Relaxed surfaces of ZnO (P63mc)

Miller indices refer to the conventional cell with roughly a = 3.2 Å, c = 5.2 Å. A slab's termination, or an adsorbate's site, needn't be the most stable one. Unless it was free, the lattice is the bulk crystal's, which may come from another functional.

A (10-10) slab (12 O and 12 Zn atoms), relaxed in r2SCAN:
24
Lattice="3.25 0 0 0 5.2219 0 0 0 28.951" pbc="T T F"
O 1.625 1.989 7.06
Zn 1.625 0.173 7.377
Zn 0 2.603 7.854
O 0 4.576 7.978
O 0 1.964 9.813
Zn 0 0 9.896
Zn 1.625 2.579 10.721
O 1.625 4.565 10.767
O 1.625 1.96 12.608
Zn 1.625 5.205 12.64
Zn 0 2.589 13.527
O 0 4.57 13.552
O 0 1.959 15.399
Zn 0 5.2 15.424
Zn 1.625 2.594 16.311
O 1.625 4.571 16.343
O 1.625 1.955 18.184
Zn 1.625 5.19 18.23
Zn 0 2.611 19.055
O 0 4.575 19.138
O 0 1.965 20.973
Zn 0 5.213 21.097
Zn 1.625 2.784 21.574
O 1.625 4.6 21.891

A (11-20) slab (14 O and 14 Zn atoms), relaxed in r2SCAN:
28
Lattice="5.2219 0 0 0 5.6291 0 0 0 23.6899" pbc="T T F"
O 1.948 0.971 7
O 4.559 4.659 7
Zn 0.119 0.715 7.236
Zn 2.73 4.914 7.236
Zn 2.592 1.917 8.566
O 4.57 1.857 8.612
Zn 5.203 3.712 8.566
O 1.959 3.772 8.612
Zn 5.207 0.922 10.247
O 1.968 0.952 10.218
Zn 2.596 4.707 10.247
O 4.579 4.677 10.218
Zn 2.587 1.88 11.845
O 4.573 1.875 11.845
Zn 5.198 3.749 11.845
O 1.962 3.755 11.845
Zn 5.207 0.922 13.443
Zn 2.596 4.707 13.443
O 1.968 0.952 13.472
O 4.579 4.677 13.472
Zn 2.592 1.917 15.124
O 4.57 1.857 15.078
Zn 5.203 3.712 15.124
O 1.959 3.772 15.078
Zn 0.119 0.715 16.454
Zn 2.73 4.914 16.454
O 1.948 0.971 16.69
O 4.559 4.659 16.69

A (21-30) slab (20 O and 20 Zn atoms), relaxed in r2SCAN:
40
Lattice="5.2219 0 0 0 8.5986 0 0 0 23.8688" pbc="T T F"
O 1.958 6.743 6.978
Zn 0.136 6.549 7.27
O 4.56 4.863 7.395
Zn 2.728 5.148 7.578
O 1.958 1.24 8.062
Zn 2.585 8.047 8.268
Zn 0.134 1.098 8.369
O 4.564 7.953 8.375
Zn 5.207 4.241 9.11
O 1.96 4.291 9.141
Zn 2.593 2.442 9.405
O 4.564 2.426 9.496
O 1.961 7.365 10.123
Zn 5.205 7.317 10.193
Zn 2.586 5.545 10.549
O 4.571 5.496 10.546
O 1.956 1.844 11.211
Zn 5.203 1.839 11.287
Zn 2.577 0 11.531
O 4.567 8.585 11.556
O 1.956 4.927 12.313
Zn 5.188 4.914 12.337
Zn 2.592 3.074 12.582
O 4.567 3.07 12.657
O 1.96 8.017 13.323
Zn 5.197 7.967 13.32
O 4.572 6.147 13.746
Zn 2.594 6.195 13.676
O 1.953 2.487 14.373
Zn 5.204 2.472 14.464
O 4.571 0.623 14.728
Zn 2.596 0.672 14.758
Zn 2.745 3.815 15.5
O 1.953 5.559 15.494
Zn 5.196 5.465 15.601
O 4.569 3.674 15.807
Zn 0.117 8.364 16.291
O 1.949 0.05 16.474
Zn 2.747 6.963 16.599
O 4.569 6.769 16.891

A (10-10) slab (16 O and 16 Zn atoms), relaxed in r2SCAN with the first 8 atoms held:
32
Lattice="3.25 0 0 0 5.2219 0 0 0 34.5801" pbc="T T F"
O 0 1.983 15.414
Zn 0 5.218 15.414
Zn 1.625 2.607 16.352
O 1.625 4.594 16.352
O 1.625 1.983 18.228
Zn 1.625 5.218 18.228
Zn 0 2.607 19.166
O 0 4.594 19.166
O 1.625 1.995 7.066
Zn 1.625 0.177 7.38
Zn 0 2.608 7.861
O 0 4.581 7.98
O 0 1.971 9.82
Zn 0 0.007 9.898
Zn 1.625 2.587 10.729
O 1.625 4.574 10.768
O 1.625 1.974 12.617
Zn 1.625 5.219 12.639
Zn 0 2.602 13.542
O 0 4.584 13.55
O 0 1.973 21.03
Zn 0 5.213 21.038
Zn 1.625 2.608 21.941
O 1.625 4.585 21.963
O 1.625 1.963 23.812
Zn 1.625 5.198 23.851
Zn 0 2.618 24.682
O 0 4.582 24.761
O 0 1.97 26.6
Zn 0 5.218 26.719
Zn 1.625 2.788 27.2
O 1.625 4.606 27.514

A (10-10) slab (16 O and 16 Zn atoms), relaxed in r2SCAN with the first 8 atoms held:
32
Lattice="3.2348 0 0 0 5.2122 0 0 0 34.484" pbc="T T F"
O 0 1.977 15.374
Zn 0 5.211 15.374
Zn 1.617 2.605 16.308
O 1.617 4.583 16.308
O 1.617 1.977 18.176
Zn 1.617 5.211 18.176
Zn 0 2.605 19.11
O 0 4.583 19.11
O 1.617 1.998 6.986
Zn 1.617 0.184 7.307
Zn 0 2.607 7.797
O 0 4.577 7.922
Zn 0 0.008 9.838
O 0 1.97 9.753
Zn 1.617 2.582 10.676
O 1.617 4.566 10.72
O 1.617 1.966 12.563
Zn 1.617 5.203 12.591
Zn 0 2.591 13.497
O 0 4.571 13.512
O 0 1.965 20.972
Zn 0 5.197 20.987
Zn 1.617 2.597 21.893
O 1.617 4.572 21.921
O 1.617 1.96 23.764
Zn 1.617 5.188 23.808
Zn 0 2.614 24.646
O 0 4.576 24.731
O 0 1.971 26.562
Zn 0 0 26.687
Zn 1.617 2.79 27.177
O 1.617 4.604 27.498
